Relaxed structures from a DFT study of interstitial C in a stack of monoclinic HfO2(010) between TiN(001) electrodes

They can include metastable forms and reference structures, such as a clean host or a free molecule. Learned potentials proposed many of the starting structures, and made any amorphous part.

A periodic cell (CHf56N60O112Ti60), relaxed in r2SCAN:
289
Lattice="10.59 0 0 3.6134 10.0883 0 0.1023 0.1834 29.9502" pbc="T T T"
Ti 7.339 0.613 0.047
Ti 3.257 1.342 0.02
Ti 5.667 3.123 0.049
N 10.026 4.425 -0.002
Ti 7.989 4.847 0.017
N 5.921 5.254 0.021
N 12.381 6.102 0.02
Ti 6.241 7.352 0.018
Ti 8.614 9.046 -0.002
N 6.54 9.429 0.036
N 9.376 0.189 0.066
N 5.269 1.037 0.066
Ti 9.662 2.313 0.069
Ti 12.033 4.055 0.063
N 10.672 8.612 0.068
Ti 4.432 9.787 0.066
Ti 12.658 8.194 0.163
N 7.33 0.62 2.135
Ti 5.266 1.027 2.148
N 3.219 1.45 2.087
Ti 1.164 1.868 2.095
N 9.7 2.308 2.117
Ti 7.649 2.731 2.126
N 5.591 3.139 2.111
Ti 3.538 3.568 2.066
N 1.481 3.971 2.112
Ti 10.023 4.411 2.114
N 7.96 4.826 2.094
Ti 5.904 5.248 2.106
N 3.851 5.658 2.096
Ti 12.38 6.056 2.139
N 10.327 6.504 2.114
Ti 8.266 6.924 2.111
N 6.224 7.333 2.097
Ti 4.182 7.742 2.091
N 12.693 8.181 2.129
N 8.577 9.02 2.118
Ti 6.536 9.428 2.142
N 4.466 9.853 2.119
Ti 9.389 0.223 2.151
Ti 10.611 8.604 2.17
N 9.373 0.188 4.24
Ti 7.32 0.619 4.249
Ti 3.215 1.465 4.231
N 1.157 1.867 4.213
Ti 9.69 2.289 4.221
N 7.637 2.711 4.233
Ti 5.579 3.135 4.219
N 3.527 3.55 4.213
Ti 1.474 3.972 4.217
N 10.006 4.389 4.236
Ti 7.953 4.807 4.231
N 5.895 5.221 4.215
Ti 3.84 5.643 4.241
N 12.376 6.068 4.242
N 8.267 6.906 4.227
Ti 6.202 7.307 4.242
N 4.151 7.747 4.228
Ti 12.691 8.168 4.243
N 10.635 8.594 4.24
Ti 8.586 9.002 4.243
N 6.515 9.431 4.25
Ti 4.448 9.847 4.224
N 5.268 1.029 4.256
Ti 10.323 6.483 4.254
Ti 9.396 0.179 6.338
Ti 1.162 1.845 6.311
N 9.68 2.273 6.338
Ti 7.61 2.699 6.329
Ti 3.502 3.496 6.342
N 1.463 3.956 6.341
N 7.937 4.791 6.34
Ti 5.881 5.205 6.33
N 3.832 5.635 6.349
N 10.323 6.479 6.339
N 6.206 7.321 6.332
N 12.692 8.169 6.346
Ti 10.619 8.591 6.318
N 8.554 9.007 6.344
Ti 6.5 9.436 6.266
N 7.316 0.602 6.381
Ti 5.244 1.026 6.359
N 3.204 1.425 6.368
N 5.56 3.113 6.373
Ti 9.993 4.364 6.361
Ti 12.373 6.07 6.352
Ti 8.273 6.888 6.353
Ti 4.167 7.77 6.357
N 4.461 9.845 6.366
N 1.134 1.861 8.409
Ti 9.675 2.205 8.427
N 7.595 2.703 8.413
Ti 1.455 3.906 8.405
Ti 7.89 4.743 8.399
Ti 3.823 5.59 8.413
Ti 10.361 6.501 8.373
Ti 6.161 7.215 8.376
N 4.182 7.741 8.446
Ti 12.678 8.23 8.435
N 10.621 8.58 8.434
Ti 8.67 8.999 8.375
N 9.356 0.182 8.502
Ti 7.324 0.625 8.523
Ti 3.148 1.515 8.502
Ti 5.55 3.123 8.516
N 3.48 3.524 8.459
N 9.97 4.353 8.523
N 5.868 5.173 8.482
N 12.377 6.084 8.52
N 8.304 6.881 8.473
Ti 4.385 9.904 8.523
N 5.252 1.014 8.56
N 6.635 9.292 9.068
C 7.635 9.136 10.207
O 6.329 6.925 10.371
O 3.215 1.543 10.476
O 9.597 2.183 10.456
O 11.961 4.133 10.54
O 7.937 4.973 10.528
O 3.716 5.385 10.534
O 12.667 8.243 10.488
O 4.18 9.95 10.493
O 7.229 0.584 10.559
O 5.33 3.176 10.627
O 10.355 6.338 10.558
Hf 8.391 7.069 10.712
Hf 9.844 4.104 10.759
Hf 12.442 6.323 10.847
Hf 5.188 0.795 11.01
Hf 5.626 8.75 11.157
Hf 9.191 0.155 11.252
Hf 3.157 3.314 11.336
Hf 5.724 5.167 11.298
O 5.209 7.006 12.378
O 8.947 9.54 12.655
O 4.368 1.815 12.757
O 9.738 4.217 12.775
O 4.283 4.402 12.8
O 12.523 6.153 12.82
O 8.617 6.858 12.775
O 9.448 1.443 12.936
O 6.819 4.428 12.911
O 3.505 9.087 12.928
O 11.557 9.256 12.868
O 6.166 9.451 12.941
O 1.92 3.195 12.972
Hf 10.052 8.179 13.738
Hf 10.777 2.804 13.888
Hf 5.535 3.124 13.933
Hf 4.81 8.059 14.006
Hf 3.945 0.212 14.147
Hf 8.372 5.221 14.104
Hf 2.825 5.082 14.216
Hf 12.819 10.023 14.319
O 5.684 1.295 14.873
O 4.533 6.213 14.907
O 10.018 6.336 14.859
O 10.907 1.128 15.004
O 9.5 3.823 15.323
O 8.728 8.909 15.25
O 1.5 3.846 15.356
O 4.232 3.755 15.368
O 6.886 3.849 15.371
O 11.327 8.832 15.376
O 6.107 8.901 15.396
O 3.446 8.769 15.533
O 7.331 6.334 15.571
O 8.274 1.219 15.737
O 2.983 1.269 15.673
O 12.64 6.262 15.747
Hf 6.536 0.207 16.38
Hf 5.634 5.261 16.375
Hf 10.895 5.265 16.363
Hf 1.258 0.154 16.483
Hf 8.229 2.955 16.826
Hf 7.434 7.991 16.802
Hf 2.931 2.946 16.858
Hf 12.679 7.951 16.907
O 6.516 1.901 17.524
O 5.681 6.963 17.483
O 1.246 1.885 17.55
O 10.941 6.929 17.552
O 8.841 9.37 17.831
O 4.364 4.344 17.867
O 9.646 4.335 17.858
O 1.706 4.344 17.979
O 6.997 4.361 17.966
O 3.551 9.39 17.958
O 6.22 9.368 17.982
O 11.473 9.38 17.995
O 3.865 1.9 18.34
O 9.139 1.904 18.349
O 8.306 6.922 18.314
O 3.019 6.924 18.369
Hf 5.599 2.961 18.993
Hf 10.873 2.967 18.99
Hf 4.76 7.974 19.015
Hf 10.026 7.995 19.001
Hf 3.854 0.161 19.43
Hf 9.136 0.17 19.437
Hf 3.002 5.178 19.441
Hf 8.29 5.178 19.429
O 5.593 1.213 20.112
O 10.865 1.226 20.095
O 4.749 6.228 20.09
O 10.018 6.252 20.115
O 1.578 3.796 20.477
O 6.881 3.78 20.481
O 11.302 8.841 20.503
O 6.009 8.856 20.47
O 4.229 3.801 20.573
O 9.511 3.793 20.55
O 3.37 8.853 20.567
O 8.662 8.858 20.552
O 2.934 1.188 20.92
O 7.346 6.242 20.887
O 12.688 6.243 20.939
O 8.216 1.187 20.974
Hf 1.161 0.192 21.573
Hf 6.473 0.161 21.607
Hf 5.653 5.175 21.59
Hf 10.937 5.185 21.567
Hf 2.935 2.893 22.035
Hf 7.351 7.955 21.985
Hf 12.668 7.983 22.008
Hf 8.263 2.899 22.087
O 1.194 1.902 22.688
O 5.615 6.914 22.702
O 10.969 6.867 22.747
O 6.5 1.828 22.826
O 9.643 4.375 23.031
O 1.779 4.294 23.104
O 4.353 4.312 23.111
O 6.972 4.277 23.099
O 11.439 9.337 23.124
O 3.482 9.436 23.055
O 6.155 9.369 23.075
O 8.765 9.372 23.097
O 8.277 6.883 23.431
O 9.297 1.861 23.545
O 3.763 1.859 23.609
O 2.986 6.989 23.575
Hf 4.734 8.131 24.14
Hf 10.908 3.065 24.193
Hf 9.966 7.922 24.159
Hf 5.49 2.911 24.254
Hf 3.026 5.242 24.539
Hf 8.188 5.166 24.585
Hf 7.363 10.093 24.626
Hf 12.637 10.132 24.641
O 5.215 1.262 25.533
O 11.889 4.822 25.475
O 4.735 6.575 25.526
O 0.905 1.846 25.636
O 9.381 3.787 25.626
O 6.808 3.92 25.6
O 9.63 6.358 25.582
O 8.568 8.724 25.596
O 11.167 8.89 25.57
O 5.876 9.072 25.618
O 4.156 3.983 25.728
O 3.306 8.875 25.681
O 7.972 1.355 25.764
Hf 10.001 10.139 26.62
Hf 6.012 5.412 26.903
Hf 10.529 4.858 27.024
Hf 7.901 2.852 27.207
Hf 8.476 7.256 27.223
Hf 4.558 8.119 27.186
Hf 1.134 1.802 27.617
O 8.1 5.046 27.737
O 3.161 1.788 27.807
Hf 3.7 3.719 27.756
O 4.096 5.896 27.847
O 6.416 7.339 27.756
O 9.854 2.769 27.886
O 5.813 3.488 27.887
O 1.619 3.999 27.886
O 10.36 6.63 27.937
O 4.477 9.963 27.943
O 8.889 9.14 27.987
O 7.32 1.062 28.061
N 4.245 7.953 29.772
N 1.251 2.023 29.896
N 7.771 2.935 29.903
N 3.655 3.747 29.886
Ti 3.954 5.939 29.941
Ti 10.461 6.708 29.941
N 8.382 7.114 29.872

A periodic cell (CHf56N60O112Ti60), relaxed in r2SCAN:
289
Lattice="10.59 0 0 3.6134 10.0883 0 0.1023 0.1834 29.9502" pbc="T T T"
Ti 7.349 0.621 0.035
Ti 3.259 1.355 0.008
Ti 5.672 3.132 0.042
N 10.032 4.44 -0.003
Ti 7.995 4.864 0.008
N 5.927 5.267 0.014
N 12.386 6.116 0.019
Ti 6.244 7.369 0.007
Ti 8.616 9.061 -0.003
N 6.542 9.444 0.013
N 9.38 0.205 0.064
N 5.275 1.053 0.063
Ti 9.667 2.321 0.066
Ti 12.038 4.074 0.057
N 10.681 8.625 0.066
Ti 4.447 9.8 0.059
Ti 12.664 8.21 0.163
Ti 9.389 0.239 2.149
N 7.338 0.636 2.136
Ti 5.277 1.042 2.145
N 3.227 1.465 2.083
Ti 1.172 1.883 2.094
N 9.708 2.324 2.116
Ti 7.659 2.74 2.124
N 5.6 3.152 2.1
Ti 3.544 3.582 2.061
N 1.487 3.987 2.106
Ti 10.03 4.427 2.11
N 7.968 4.838 2.083
Ti 5.908 5.258 2.1
N 3.856 5.672 2.087
Ti 12.384 6.077 2.137
N 10.334 6.521 2.111
Ti 8.276 6.938 2.111
N 6.231 7.348 2.078
Ti 4.188 7.756 2.09
N 12.698 8.197 2.127
N 8.584 9.037 2.098
Ti 6.541 9.45 2.124
N 4.47 9.869 2.111
Ti 10.621 8.619 2.171
N 9.386 0.207 4.243
Ti 3.221 1.464 4.232
N 1.167 1.883 4.206
Ti 9.701 2.309 4.219
N 7.646 2.73 4.233
Ti 5.588 3.151 4.204
N 3.536 3.56 4.207
Ti 1.48 3.989 4.213
N 10.015 4.41 4.234
Ti 7.962 4.82 4.211
N 5.904 5.239 4.202
Ti 3.851 5.657 4.224
N 12.383 6.086 4.239
N 8.27 6.928 4.206
Ti 6.207 7.342 4.21
N 4.158 7.763 4.206
Ti 12.693 8.191 4.236
Ti 8.581 9.029 4.199
N 6.524 9.445 4.225
Ti 4.464 9.866 4.214
Ti 7.334 0.63 4.273
N 5.276 1.041 4.252
Ti 10.329 6.504 4.26
N 10.634 8.616 4.256
Ti 9.383 0.208 6.347
Ti 5.272 1.041 6.349
N 3.215 1.448 6.347
Ti 1.169 1.887 6.305
N 9.691 2.3 6.347
Ti 7.625 2.717 6.336
Ti 3.526 3.534 6.335
N 1.473 3.98 6.346
N 7.949 4.814 6.342
Ti 5.897 5.213 6.305
N 3.845 5.648 6.328
Ti 8.268 6.924 6.297
N 6.204 7.329 6.304
Ti 4.149 7.757 6.313
N 12.683 8.188 6.342
N 8.569 9.028 6.337
Ti 6.529 9.436 6.326
N 4.466 9.863 6.331
N 7.326 0.62 6.387
N 5.581 3.127 6.369
Ti 10.002 4.395 6.365
Ti 12.385 6.079 6.352
N 10.322 6.5 6.357
Ti 10.607 8.607 6.351
N 8.263 6.896 8.343
Ti 7.349 0.649 8.448
Ti 3.18 1.479 8.429
N 1.163 1.891 8.383
N 7.62 2.707 8.412
Ti 1.492 3.938 8.422
Ti 3.879 5.605 8.389
Ti 10.278 6.51 8.399
Ti 6.197 7.259 8.39
N 4.14 7.75 8.364
Ti 12.731 8.22 8.402
Ti 4.434 9.888 8.425
N 9.38 0.209 8.543
N 5.287 1.051 8.533
Ti 9.711 2.268 8.46
Ti 5.565 3.137 8.543
N 3.506 3.526 8.459
N 9.989 4.401 8.538
Ti 7.885 4.814 8.461
N 5.886 5.199 8.48
N 12.407 6.1 8.496
N 10.607 8.578 8.548
N 6.481 9.41 8.48
Ti 8.55 8.994 8.561
O 6.198 7.213 10.324
O 4.453 9.946 10.421
O 3.271 1.352 10.5
O 9.746 2.297 10.467
O 12.048 4.192 10.527
O 7.892 4.859 10.47
O 3.871 5.394 10.499
O 12.603 8.284 10.479
C 8.471 9.094 10.477
O 5.357 3.144 10.597
O 10.528 6.421 10.598
O 7.378 0.443 10.659
Hf 9.801 4.319 10.801
Hf 12.653 6.241 10.835
Hf 6.357 9.156 10.793
Hf 10.44 8.495 10.983
Hf 9.606 0.282 11.13
Hf 5.335 0.986 11.071
Hf 5.906 5.328 11.256
Hf 3.155 3.221 11.378
O 5.412 6.731 12.579
O 1.77 2.741 12.738
O 4.393 1.812 12.763
O 9.75 4.22 12.805
O 4.193 4.296 12.842
O 12.647 5.998 12.774
O 11.449 8.634 12.831
O 3.446 9.135 12.817
O 6.272 9.414 12.819
O 9.327 1.367 12.883
O 6.835 4.344 12.908
O 9.19 9.686 12.874
O 8.658 6.837 12.989
Hf 10.758 2.743 13.847
Hf 4.877 8.095 13.802
Hf 5.523 3.147 13.955
Hf 9.905 8.023 13.992
Hf 8.347 5.216 14.122
Hf 3.95 0.207 14.152
Hf 2.94 5.189 14.321
Hf 12.748 9.931 14.26
O 10.8 1.058 14.951
O 5.579 1.356 14.989
O 4.543 6.301 14.989
O 9.969 6.271 15.074
O 1.541 3.841 15.226
O 6.069 8.888 15.331
O 4.241 3.808 15.424
O 9.519 3.762 15.36
O 6.872 3.851 15.404
O 3.396 8.738 15.446
O 11.297 8.845 15.432
O 8.651 8.949 15.383
O 2.909 1.268 15.62
O 7.308 6.33 15.627
O 8.222 1.206 15.689
O 12.611 6.272 15.781
Hf 1.208 0.116 16.416
Hf 6.502 0.233 16.415
Hf 10.927 5.175 16.414
Hf 5.64 5.275 16.404
Hf 2.931 2.902 16.844
Hf 8.23 2.938 16.811
Hf 7.389 7.985 16.843
Hf 12.666 7.959 16.914
O 1.208 1.87 17.494
O 5.674 6.956 17.543
O 6.533 1.888 17.577
O 10.967 6.888 17.608
O 4.366 4.334 17.908
O 9.649 4.312 17.897
O 3.523 9.368 17.922
O 8.824 9.367 17.896
O 1.723 4.295 17.956
O 7.001 4.349 17.985
O 6.182 9.383 17.967
O 11.453 9.372 18.019
O 3.863 1.875 18.32
O 9.142 1.876 18.337
O 8.304 6.911 18.327
O 3.016 6.911 18.374
Hf 10.872 2.927 18.983
Hf 5.595 2.962 19.005
Hf 4.733 7.978 19.022
Hf 10.023 7.972 19.004
Hf 3.846 0.143 19.426
Hf 9.115 0.159 19.436
Hf 3.004 5.168 19.435
Hf 8.287 5.163 19.436
O 5.563 1.216 20.139
O 10.864 1.201 20.084
O 4.726 6.232 20.116
O 9.995 6.244 20.148
O 1.572 3.788 20.466
O 6.874 3.772 20.499
O 6.002 8.849 20.47
O 11.289 8.83 20.521
O 4.223 3.795 20.586
O 9.509 3.768 20.561
O 3.354 8.848 20.566
O 8.651 8.852 20.576
O 2.918 1.185 20.918
O 7.331 6.234 20.894
O 12.675 6.233 20.942
O 8.202 1.181 20.971
Hf 1.156 0.184 21.572
Hf 6.457 0.153 21.607
Hf 5.643 5.174 21.592
Hf 10.932 5.172 21.564
Hf 2.93 2.884 22.029
Hf 7.346 7.947 21.985
Hf 12.654 7.971 22.006
Hf 8.253 2.891 22.085
O 1.184 1.896 22.685
O 5.61 6.909 22.715
O 6.497 1.818 22.837
O 10.968 6.851 22.764
O 9.635 4.371 23.041
O 1.775 4.283 23.105
O 4.349 4.307 23.118
O 6.967 4.27 23.107
O 11.432 9.327 23.131
O 3.475 9.431 23.055
O 6.15 9.366 23.077
O 8.76 9.371 23.111
O 8.276 6.882 23.436
O 9.294 1.854 23.547
O 3.76 1.855 23.609
O 2.983 6.987 23.581
Hf 4.73 8.129 24.136
Hf 10.902 3.057 24.185
Hf 9.966 7.92 24.159
Hf 5.49 2.909 24.251
Hf 3.021 5.237 24.53
Hf 8.19 5.162 24.576
Hf 7.363 10.092 24.623
Hf 12.631 10.127 24.635
O 5.208 1.264 25.538
O 11.885 4.821 25.474
O 4.742 6.58 25.531
O 0.908 1.846 25.634
O 9.377 3.783 25.631
O 6.806 3.929 25.603
O 9.627 6.355 25.587
O 8.566 8.724 25.604
O 11.164 8.888 25.577
O 5.872 9.075 25.622
O 4.155 3.99 25.732
O 3.302 8.876 25.683
O 7.966 1.357 25.76
Hf 10 10.144 26.617
Hf 6.012 5.421 26.902
Hf 10.53 4.865 27.016
Hf 7.905 2.859 27.195
Hf 8.478 7.264 27.221
Hf 4.564 8.136 27.173
Hf 1.135 1.813 27.607
Hf 3.701 3.729 27.749
O 8.103 5.053 27.739
O 3.162 1.797 27.808
O 4.097 5.904 27.85
O 6.42 7.347 27.755
O 9.857 2.776 27.889
O 5.815 3.494 27.89
O 1.62 4.008 27.888
O 10.366 6.639 27.936
O 4.47 9.977 27.942
O 8.895 9.148 27.99
O 7.324 1.071 28.059
N 4.248 7.966 29.769
N 1.257 2.035 29.898
N 7.776 2.945 29.907
N 3.66 3.761 29.883
Ti 3.965 5.95 29.934
Ti 10.467 6.72 29.929
N 8.388 7.125 29.867
